Relaxed structures from a DFT study of Bi on Si's site at the 30° Shockley partial in Si (Fd-3m)

They can include metastable forms and reference structures, such as a clean host or a free molecule. Learned potentials proposed many of the starting structures, and made any amorphous part.

The defect in the dipole's cell (BiSi575, charge +1), relaxed in r2SCAN:
576
Lattice="20.5541 -18.8822 0.9265 19.5229 18.8822 -0.7957 0 0 15.3992" pbc="T T T"
Si 11.995 9.02 -0.312
Si 27.566 9.827 -0.27
Si 25.377 6.679 -0.176
Si 25.36 9.027 -0.187
Si 14.234 9.804 -0.199
Si 14.262 12.171 -0.177
Si 16.548 3.531 -0.082
Si 23.218 3.536 -0.066
Si 16.499 5.887 -0.149
Si 23.168 5.888 -0.124
Si 18.723 6.667 -0.121
Si 18.706 9.024 -0.138
Si 20.929 9.808 -0.135
Si 20.939 12.164 -0.107
Si 16.503 12.95 -0.116
Si 23.158 12.951 -0.134
Si 23.194 15.306 -0.069
Si 21.012 2.742 -0.043
Si 16.562 15.309 -0.044
Si 18.804 16.106 -0.02
Si 12.378 -0.412 0.141
Si 18.91 -0.399 0.085
Si 14.55 0.388 0.069
Si 21.113 0.388 0.067
Si 27.697 0.501 0.175
Si 12.422 -2.779 0.265
Si 25.75 -2.76 0.276
Si 28.083 -6.68 0.418
Si 10.288 -6.035 0.432
Si 10.284 -3.727 0.434
Si 30.331 -5.894 0.534
Si 30.357 -3.516 0.519
Si 8.048 -6.724 0.552
Si 5.877 -2.773 0.668
Si 32.614 -2.729 0.835
Si 5.952 -0.393 0.847
Si 3.788 0.409 0.937
Si 39.556 -0.409 1.062
Si 37.367 0.397 1.114
Si 4.064 2.763 1.161
Si 6.332 3.527 1.243
Si 32.816 -0.382 1.272
Si 6.376 5.89 1.321
Si 33.117 3.611 1.425
Si 33.134 5.95 1.473
Si 8.626 6.639 1.522
Si 30.909 2.873 1.648
Si 28.7 6.721 1.602
Si 28.689 9.06 1.625
Si 10.88 9.817 1.593
Si 9.185 -0.625 1.715
Si 10.949 2.691 1.682
Si 13.136 5.875 1.684
Si 26.496 5.925 1.746
Si 15.358 9.027 1.739
Si 24.251 9.804 1.748
Si 13.173 3.513 1.764
Si 26.527 3.578 1.815
Si 19.84 5.882 1.812
Si 15.366 6.665 1.761
Si 22.055 6.668 1.802
Si 22.036 9.02 1.787
Si 17.589 9.808 1.784
Si 17.608 12.167 1.812
Si 24.253 12.152 1.772
Si 19.837 12.953 1.827
Si 17.676 2.743 1.866
Si 24.338 2.752 1.86
Si 19.892 3.527 1.872
Si 19.889 15.31 1.897
Si 22.114 16.108 1.88
Si 15.594 -0.402 2.043
Si 22.243 -0.404 1.995
Si 28.832 -0.39 2.025
Si 11.245 0.366 2.037
Si 17.798 0.391 2.007
Si 24.437 0.396 1.977
Si 17.966 -16.115 2.088
Si 20.192 -15.319 2.073
Si 20.24 -12.963 2.148
Si 20.173 -3.538 2.118
Si 15.724 -2.755 2.13
Si 22.389 -2.756 2.128
Si 15.823 -12.156 2.199
Si 22.469 -12.181 2.167
Si 15.822 -9.807 2.226
Si 22.484 -9.822 2.198
Si 18.038 -9.026 2.191
Si 24.717 -9.047 2.248
Si 18.013 -6.674 2.18
Si 24.703 -6.685 2.23
Si 13.571 -5.905 2.241
Si 20.23 -5.892 2.173
Si 13.526 -3.553 2.192
Si 26.893 -3.541 2.24
Si 11.388 -9.062 2.344
Si 26.935 -5.904 2.313
Si 9.17 -2.884 2.325
Si 29.116 -2.727 2.329
Si 30.895 0.616 2.265
Si 29.201 -9.862 2.411
Si 11.375 -6.725 2.368
Si 31.461 -6.689 2.488
Si 6.942 -5.954 2.495
Si 6.961 -3.617 2.543
Si 33.704 -5.915 2.667
Si 33.754 -3.55 2.743
Si 7.257 0.364 2.695
Si 36.019 -2.776 2.815
Si 2.72 -0.406 2.856
Si 0.531 0.399 2.906
Si 36.293 -0.42 3.029
Si 34.128 0.382 3.117
Si 7.477 2.704 3.151
Si 34.202 2.764 3.298
Si 32.028 6.72 3.417
Si 9.747 3.429 3.538
Si 29.79 3.723 3.534
Si 9.753 5.819 3.481
Si 29.788 6.031 3.537
Si 11.997 9.017 3.544
Si 11.989 6.639 3.584
Si 27.58 9.816 3.578
Si 14.316 2.733 3.73
Si 27.651 2.779 3.722
Si 16.493 5.882 3.702
Si 23.177 5.889 3.725
Si 18.718 6.666 3.729
Si 25.383 6.692 3.677
Si 18.706 9.023 3.711
Si 25.364 9.038 3.665
Si 14.233 9.807 3.654
Si 20.928 9.809 3.714
Si 14.258 12.176 3.679
Si 20.945 12.166 3.74
Si 16.498 12.951 3.74
Si 23.166 12.954 3.713
Si 21.018 2.744 3.807
Si 16.54 3.525 3.77
Si 23.224 3.535 3.783
Si 16.553 15.311 3.815
Si 23.216 15.311 3.776
Si 18.792 16.106 3.836
Si 18.944 -0.397 3.928
Si 25.515 -0.402 3.931
Si 14.436 0.384 3.95
Si 21.143 0.391 3.915
Si 27.684 0.411 3.889
Si 21.278 -16.115 3.991
Si 16.886 -15.313 4.036
Si 23.519 -15.322 4.019
Si 19.053 -2.751 4.033
Si 12.224 -0.43 4.047
Si 16.918 -12.957 4.105
Si 23.575 -12.963 4.095
Si 19.138 -12.172 4.081
Si 19.144 -9.815 4.113
Si 21.368 -9.035 4.12
Si 21.347 -6.679 4.107
Si 16.902 -5.892 4.106
Si 23.573 -5.901 4.138
Si 16.846 -3.541 4.054
Si 23.519 -3.545 4.076
Si 12.415 -2.775 4.122
Si 25.738 -2.749 4.123
Si 25.818 -12.191 4.163
Si 12.509 -9.831 4.239
Si 25.843 -9.824 4.187
Si 14.714 -9.027 4.161
Si 14.692 -6.679 4.154
Si 28.084 -9.047 4.306
Si 28.092 -6.668 4.263
Si 10.245 -5.913 4.289
Si 10.224 -3.553 4.298
Si 30.348 -3.461 4.31
Si 8.045 -6.721 4.402
Si 30.332 -5.851 4.361
Si 5.919 -2.791 4.51
Si 6.134 -0.43 4.633
Si 32.633 -2.737 4.659
Si 3.928 0.392 4.74
Si 30.942 0.614 4.723
Si 39.5 -0.408 4.949
Si 32.994 -0.405 5.016
Si 37.309 0.397 5.009
Si 4.085 2.755 5
Si 6.347 3.518 5.076
Si 33.138 3.617 5.242
Si 6.385 5.886 5.161
Si 33.143 5.955 5.316
Si 30.937 2.871 5.359
Si 8.631 6.641 5.367
Si 10.876 9.835 5.436
Si 10.921 2.678 5.547
Si 13.129 5.861 5.537
Si 28.692 6.735 5.495
Si 28.686 9.069 5.498
Si 13.158 3.495 5.619
Si 26.534 3.559 5.64
Si 26.496 5.912 5.593
Si 15.361 6.657 5.612
Si 22.056 6.669 5.648
Si 15.358 9.02 5.588
Si 22.034 9.021 5.635
Si 17.59 9.803 5.634
Si 24.247 9.809 5.598
Si 24.247 12.154 5.627
Si 28.999 -0.357 5.71
Si 17.679 2.745 5.712
Si 24.339 2.749 5.714
Si 19.893 3.53 5.719
Si 19.841 5.884 5.66
Si 17.614 12.162 5.659
Si 19.842 12.952 5.674
Si 19.898 15.309 5.74
Si 22.125 16.108 5.72
Si 15.625 -0.402 5.849
Si 17.818 0.393 5.83
Si 24.435 0.395 5.847
Si 17.959 -16.115 5.945
Si 20.186 -15.317 5.93
Si 22.24 -0.402 5.865
Si 20.237 -12.96 6
Si 15.829 -12.152 6.043
Si 22.467 -12.174 6.019
Si 22.487 -9.815 6.048
Si 18.039 -9.024 6.042
Si 18.013 -6.672 6.034
Si 20.23 -5.892 6.026
Si 13.532 -3.556 6.041
Si 20.171 -3.538 5.971
Si 15.729 -2.755 5.971
Si 22.387 -2.754 5.98
Si 11.088 0.347 5.988
Si 15.824 -9.804 6.076
Si 24.721 -9.036 6.099
Si 24.714 -6.672 6.077
Si 13.576 -5.907 6.083
Si 26.919 -3.514 6.077
Si 11.388 -9.064 6.168
Si 11.379 -6.728 6.168
Si 26.949 -5.883 6.155
Si 29.155 -2.691 6.153
Si 29.203 -9.858 6.257
Si 31.449 -6.663 6.326
Si 9.143 -2.873 6.304
Si 6.935 -5.956 6.35
Si 6.943 -3.62 6.422
Si 33.695 -5.903 6.522
Si 33.738 -3.535 6.6
Si 7.091 0.394 6.649
Si 36.001 -2.767 6.672
Si 2.785 -0.405 6.651
Si 0.595 0.399 6.712
Si 36.173 -0.403 6.92
Si 9.141 -0.621 6.961
Si 33.973 0.423 7.016
Si 7.448 2.723 7.021
Si 34.169 2.786 7.15
Si 9.746 5.826 7.334
Si 32.033 6.724 7.262
Si 9.732 3.438 7.394
Si 29.844 3.57 7.35
Si 29.83 5.926 7.372
Si 11.985 6.641 7.431
Si 11.997 9.019 7.383
Si 27.565 9.833 7.428
Si 25.373 6.688 7.515
Si 25.358 9.034 7.51
Si 14.234 9.805 7.5
Si 14.263 12.173 7.519
Si 27.85 0.431 7.627
Si 14.329 2.734 7.577
Si 27.66 2.779 7.553
Si 16.547 3.532 7.618
Si 23.219 3.536 7.628
Si 16.499 5.887 7.552
Si 23.168 5.889 7.574
Si 18.723 6.668 7.579
Si 18.707 9.024 7.563
Si 20.929 9.809 7.566
Si 20.939 12.165 7.594
Si 16.504 12.95 7.583
Si 23.158 12.953 7.567
Si 23.194 15.308 7.632
Si 25.637 -0.394 7.739
Si 21.012 2.743 7.656
Si 16.565 15.309 7.653
Si 18.806 16.106 7.679
Si 21.293 -16.115 7.833
Si 12.377 -0.412 7.841
Si 18.905 -0.399 7.784
Si 14.548 0.388 7.771
Si 21.106 0.389 7.763
Si 16.87 -15.314 7.889
Si 23.533 -15.323 7.859
Si 23.583 -12.964 7.938
Si 19.135 -12.172 7.933
Si 16.839 -3.537 7.907
Si 23.53 -3.536 7.92
Si 19.046 -2.751 7.883
Si 16.913 -12.956 7.956
Si 25.825 -12.195 8.006
Si 19.147 -9.815 7.962
Si 25.845 -9.826 8.033
Si 14.709 -9.03 8.011
Si 21.371 -9.032 7.97
Si 14.683 -6.681 8.006
Si 21.355 -6.675 7.955
Si 16.893 -5.891 7.957
Si 23.581 -5.894 7.986
Si 12.422 -2.778 7.965
Si 25.756 -2.744 7.96
Si 12.495 -9.813 8.088
Si 28.09 -6.664 8.109
Si 10.288 -6.032 8.132
Si 10.284 -3.725 8.134
Si 28.084 -9.045 8.153
Si 30.326 -5.841 8.212
Si 30.335 -3.446 8.158
Si 8.048 -6.72 8.251
Si 5.878 -2.772 8.368
Si 32.607 -2.72 8.524
Si 5.953 -0.392 8.547
Si 3.789 0.41 8.638
Si 39.568 -0.409 8.757
Si 37.383 0.4 8.801
Si 32.857 -0.378 8.947
Si 4.065 2.764 8.86
Si 6.333 3.528 8.942
Si 6.377 5.892 9.019
Si 33.129 3.62 9.115
Si 33.14 5.958 9.168
Si 8.626 6.642 9.22
Si 30.913 2.911 9.309
Si 28.698 6.733 9.295
Si 28.688 9.068 9.323
Si 10.88 9.824 9.279
Si 9.185 -0.625 9.416
Si 10.949 2.692 9.382
Si 13.136 5.876 9.383
Si 26.498 5.925 9.425
Si 15.358 9.027 9.439
Si 24.251 9.804 9.448
Si 13.172 3.513 9.464
Si 26.531 3.579 9.464
Si 19.84 5.882 9.513
Si 15.366 6.666 9.461
Si 22.056 6.668 9.501
Si 22.036 9.02 9.487
Si 17.589 9.809 9.484
Si 17.608 12.168 9.512
Si 24.253 12.152 9.473
Si 19.837 12.954 9.528
Si 28.855 -0.376 9.615
Si 24.458 0.395 9.633
Si 17.676 2.744 9.565
Si 24.343 2.752 9.552
Si 19.892 3.528 9.57
Si 19.889 15.31 9.598
Si 22.114 16.108 9.581
Si 15.594 -0.401 9.744
Si 22.257 -0.401 9.676
Si 11.245 0.366 9.738
Si 17.797 0.392 9.707
Si 17.972 -16.114 9.785
Si 20.196 -15.317 9.772
Si 20.243 -12.96 9.846
Si 20.177 -3.536 9.817
Si 15.725 -2.754 9.83
Si 22.395 -2.753 9.823
Si 15.829 -12.15 9.896
Si 22.472 -12.178 9.866
Si 15.825 -9.803 9.925
Si 22.487 -9.819 9.897
Si 18.041 -9.023 9.89
Si 24.72 -9.042 9.946
Si 18.016 -6.671 9.879
Si 24.709 -6.679 9.926
Si 13.571 -5.903 9.94
Si 20.233 -5.89 9.871
Si 13.527 -3.551 9.892
Si 26.904 -3.531 9.923
Si 30.922 0.643 9.856
Si 11.389 -9.059 10.042
Si 26.942 -5.895 10.007
Si 9.17 -2.884 10.026
Si 29.126 -2.706 10.015
Si 29.202 -9.858 10.105
Si 11.376 -6.722 10.067
Si 31.46 -6.68 10.158
Si 6.942 -5.954 10.197
Si 6.961 -3.616 10.244
Si 33.704 -5.911 10.361
Si 33.751 -3.545 10.431
Si 7.256 0.365 10.396
Si 36.02 -2.775 10.511
Si 2.719 -0.406 10.556
Si 0.53 0.399 10.607
Si 36.323 -0.421 10.718
Si 34.167 0.385 10.795
Si 7.477 2.705 10.851
Si 34.208 2.771 10.992
Si 32.033 6.726 11.113
Si 9.747 3.43 11.238
Si 29.797 3.739 11.21
Si 9.753 5.821 11.179
Si 29.789 6.045 11.229
Si 11.995 9.022 11.236
Si 11.988 6.643 11.281
Si 27.581 9.814 11.28
Si 27.61 0.49 11.382
Si 14.316 2.734 11.43
Si 27.64 2.837 11.392
Si 16.493 5.883 11.402
Si 23.179 5.888 11.423
Si 18.719 6.666 11.429
Si 25.388 6.682 11.369
Si 18.706 9.023 11.411
Si 25.367 9.031 11.362
Si 14.232 9.809 11.352
Si 20.929 9.809 11.415
Si 14.255 12.179 11.375
Si 20.945 12.166 11.441
Si 16.496 12.953 11.44
Si 23.167 12.953 11.414
Si 21.021 2.743 11.503
Si 16.541 3.525 11.47
Si 23.227 3.534 11.475
Si 16.55 15.313 11.514
Si 23.215 15.31 11.477
Si 18.79 16.107 11.536
Si 18.951 -0.396 11.623
Si 25.494 -0.405 11.608
Si 21.154 0.391 11.602
Si 21.278 -16.115 11.691
Si 16.892 -15.309 11.733
Si 23.52 -15.323 11.719
Si 19.056 -2.749 11.731
Si 12.224 -0.43 11.747
Si 14.437 0.385 11.651
Si 16.922 -12.952 11.803
Si 23.575 -12.964 11.794
Si 19.142 -12.17 11.78
Si 19.146 -9.813 11.811
Si 21.37 -9.034 11.818
Si 21.349 -6.677 11.805
Si 16.904 -5.89 11.805
Si 23.576 -5.901 11.835
Si 16.848 -3.539 11.754
Si 23.524 -3.542 11.773
Si 12.415 -2.775 11.822
Si 25.751 -2.752 11.81
Si 25.818 -12.192 11.861
Si 12.511 -9.826 11.937
Si 25.842 -9.825 11.885
Si 14.717 -9.024 11.859
Si 14.694 -6.676 11.853
Si 28.084 -9.05 12.003
Si 28.092 -6.671 11.957
Si 10.245 -5.913 11.99
Si 30.342 -5.878 12.046
Si 10.225 -3.553 11.998
Si 30.364 -3.494 11.982
Si 8.046 -6.723 12.104
Si 5.918 -2.792 12.211
Si 6.133 -0.43 12.334
Si 31.155 0.742 12.25
Si 32.639 -2.744 12.357
Si 3.926 0.391 12.442
Si 33.07 -0.424 12.704
Si 39.496 -0.407 12.652
Si 37.305 0.398 12.714
Si 4.084 2.754 12.7
Si 6.346 3.517 12.776
Si 33.16 3.644 12.941
Si 6.385 5.884 12.861
Si 30.954 2.928 13.049
Si 33.153 5.976 13.015
Si 8.631 6.64 13.066
Si 10.877 9.828 13.135
Si 10.921 2.678 13.246
Si 13.127 5.865 13.236
Si 28.697 6.724 13.199
Si 28.688 9.062 13.2
Si 13.157 3.498 13.318
Si 26.526 3.558 13.34
Si 26.497 5.911 13.294
Si 15.36 6.658 13.311
Si 22.058 6.667 13.347
Si 15.356 9.021 13.287
Si 22.036 9.019 13.335
Si 17.589 9.804 13.333
Si 24.25 9.802 13.297
Si 24.249 12.149 13.327
Si 17.681 2.745 13.411
Si 24.332 2.754 13.413
Si 19.896 3.529 13.417
Si 19.843 5.883 13.359
Si 17.612 12.163 13.358
Si 19.841 12.952 13.373
Si 19.895 15.309 13.44
Si 22.123 16.108 13.42
Si 15.629 -0.402 13.548
Bi 29.052 -0.341 13.461
Si 17.824 0.393 13.527
Si 24.433 0.402 13.537
Si 17.956 -16.115 13.646
Si 20.184 -15.319 13.63
Si 22.24 -0.402 13.559
Si 20.235 -12.962 13.7
Si 22.464 -12.179 13.719
Si 15.839 -12.141 13.742
Si 22.481 -9.822 13.748
Si 18.043 -9.02 13.742
Si 18.015 -6.669 13.733
Si 20.232 -5.89 13.724
Si 13.533 -3.556 13.74
Si 20.174 -3.536 13.669
Si 15.73 -2.755 13.671
Si 22.39 -2.754 13.678
Si 11.089 0.347 13.687
Si 15.828 -9.796 13.775
Si 24.714 -9.05 13.798
Si 24.7 -6.69 13.777
Si 13.576 -5.908 13.783
Si 26.883 -3.556 13.783
Si 11.389 -9.066 13.868
Si 11.379 -6.729 13.869
Si 26.935 -5.919 13.858
Si 29.174 -2.953 13.9
Si 29.201 -9.86 13.956
Si 31.452 -6.673 14.026
Si 9.143 -2.874 14.004
Si 6.936 -5.958 14.051
Si 6.943 -3.622 14.122
Si 33.695 -5.907 14.222
Si 33.738 -3.539 14.304
Si 7.091 0.393 14.349
Si 35.998 -2.766 14.374
Si 2.78 -0.405 14.353
Si 0.588 0.398 14.417
Si 36.161 -0.401 14.629
Si 9.141 -0.622 14.66
Si 33.956 0.425 14.741
Si 7.448 2.722 14.721
Si 34.161 2.789 14.856
Si 9.745 5.825 15.034
Si 32.033 6.72 14.965
Si 9.732 3.438 15.094
Si 29.853 3.539 15.077
Si 29.832 5.907 15.077
Si 11.984 6.642 15.132
Si 14.33 2.734 15.276
Si 27.64 2.823 15.282
Si 21.29 -16.116 15.534
Si 25.556 -0.412 15.466
Si 16.865 -15.315 15.591
Si 23.53 -15.326 15.559
Si 23.58 -12.968 15.638
Si 19.133 -12.174 15.633
Si 16.839 -3.538 15.606
Si 23.522 -3.544 15.622
Si 19.047 -2.751 15.583
Si 16.91 -12.957 15.657
Si 25.822 -12.201 15.706
Si 19.144 -9.816 15.663
Si 25.841 -9.833 15.734
Si 14.708 -9.031 15.711
Si 21.369 -9.036 15.67
Si 14.682 -6.682 15.706
Si 21.35 -6.679 15.656
Si 16.893 -5.891 15.657
Si 23.577 -5.902 15.687
Si 12.494 -9.816 15.789
Si 28.081 -9.058 15.856
